Relaxed point defects in PdCs2I4 (P4/mmm)

Each is one defect in a periodic cell, named by the atoms that it adds and removes. Nearby atoms may have rearranged, and its site needn't be the most stable one. Unless it was free, the lattice is the bulk crystal's, which may come from another functional.

One interstitial H atom (Cs16HI32Pd8, charge +1), relaxed in r2SCAN+rVV10:
57
Lattice="8.2189 8.2189 -10.1478 8.2189 -8.2189 -10.1478 -8.2189 8.2189 -10.1478" pbc="T T T"
I 6.359 6.344 -25.366
Cs 8.225 4.238 -22.756
Cs 4.233 8.216 -22.753
I 6.322 1.844 -20.436
I 10.122 1.85 -20.432
I 1.839 6.323 -20.433
I 1.843 10.116 -20.433
I 1.869 1.875 -20.326
I 1.867 14.565 -20.325
I 6.359 6.353 -19.917
I 10.077 6.354 -19.913
I 6.353 10.082 -19.917
Cs 4.134 0.003 -17.776
Cs 12.31 0 -17.771
Cs 8.216 3.74 -17.767
Cs 0.001 4.129 -17.77
Cs 3.74 8.222 -17.78
H 8.218 8.217 -17.766
Cs -0.001 12.309 -17.772
Pd 8.216 8.218 -16.013
I 6.355 6.349 -15.637
I 10.077 6.35 -15.631
I 1.871 -1.872 -15.226
Pd 0.004 0 -15.221
I -1.862 1.873 -15.217
I 1.872 1.872 -15.217
I 6.327 -1.854 -15.122
I 10.107 -1.861 -15.122
Pd 8.22 -0.004 -15.117
I 6.331 1.851 -15.114
I 10.105 1.856 -15.114
I -1.845 6.322 -15.113
I 1.853 6.327 -15.118
Pd 0.001 8.219 -15.115
I -1.847 10.114 -15.114
I 1.852 10.112 -15.12
Cs 8.216 -4.234 -12.79
Cs 8.216 4.236 -12.794
Cs -4.236 8.22 -12.79
Cs 4.235 8.221 -12.79
Cs 3.986 -0.004 -12.604
Cs 0.005 3.983 -12.606
I 6.375 -1.9 -10.282
Pd 8.215 0.002 -10.294
I 6.37 1.899 -10.282
I -1.893 6.38 -10.289
I 1.902 6.377 -10.286
Pd 0.006 8.224 -10.298
I 6.348 -6.347 -10.174
I 6.35 6.348 -10.174
I 1.866 1.86 -9.767
Pd -0.001 0.001 -9.376
Cs 4.477 0 -7.627
Cs 0 4.474 -7.629
I -1.864 1.87 -5.494
I 1.857 1.869 -5.485
Pd 0.001 0.002 -0.033

One interstitial H atom (Cs16HI32Pd8, atomic moments summing to 0.8 μB), relaxed in r2SCAN+rVV10:
57
Lattice="8.2189 8.2189 -10.1478 8.2189 -8.2189 -10.1478 -8.2189 8.2189 -10.1478" pbc="T T T"
I 6.358 6.344 -25.393
I 10.088 6.342 -25.4
Cs 8.224 4.259 -22.731
Cs 4.261 8.217 -22.729
I 6.327 1.849 -20.433
I 10.114 1.857 -20.428
I 1.839 6.313 -20.434
I 1.839 10.125 -20.434
I 1.867 1.876 -20.304
I 1.866 14.561 -20.304
I 6.319 6.316 -19.942
I 10.119 6.315 -19.933
Cs 4.161 0.001 -17.776
Cs 12.283 0.001 -17.772
Cs 8.217 3.808 -17.769
Cs 0.002 4.166 -17.773
Cs 3.799 8.218 -17.772
H 8.218 8.218 -17.765
Cs 0 12.272 -17.775
I 6.312 6.315 -15.603
I 10.116 6.311 -15.6
I 6.312 10.125 -15.61
Pd 0.005 0 -15.247
I -1.863 1.872 -15.244
I 1.872 1.873 -15.249
I 6.329 -1.852 -15.122
I 10.108 -1.857 -15.122
Pd 8.22 -0.001 -15.113
I 6.328 1.849 -15.118
I 10.107 1.855 -15.12
I -1.85 6.32 -15.115
I 1.856 6.324 -15.119
Pd 0.001 8.219 -15.11
I -1.853 10.114 -15.117
I 1.856 10.113 -15.119
Cs 8.217 -4.256 -12.815
Cs 8.216 4.257 -12.816
Cs -4.26 8.22 -12.818
Cs 4.261 8.223 -12.82
Cs 3.958 -0.004 -12.582
Cs 0.005 3.959 -12.581
I 6.374 -1.907 -10.279
Pd 8.215 -0.001 -10.298
I 6.375 1.907 -10.281
I -1.892 6.38 -10.287
I 1.897 6.375 -10.284
Pd 0.005 8.225 -10.296
I 6.352 -6.347 -10.152
I 6.352 6.344 -10.157
I -1.9 1.901 -9.794
I 1.902 1.901 -9.792
Pd 0 -0.001 -9.352
Cs 4.417 0 -7.618
Cs 0.004 4.409 -7.628
Pd -0.002 0.001 -5.887
I 1.899 1.909 -5.454
Pd 0.001 -0.001 -0.01
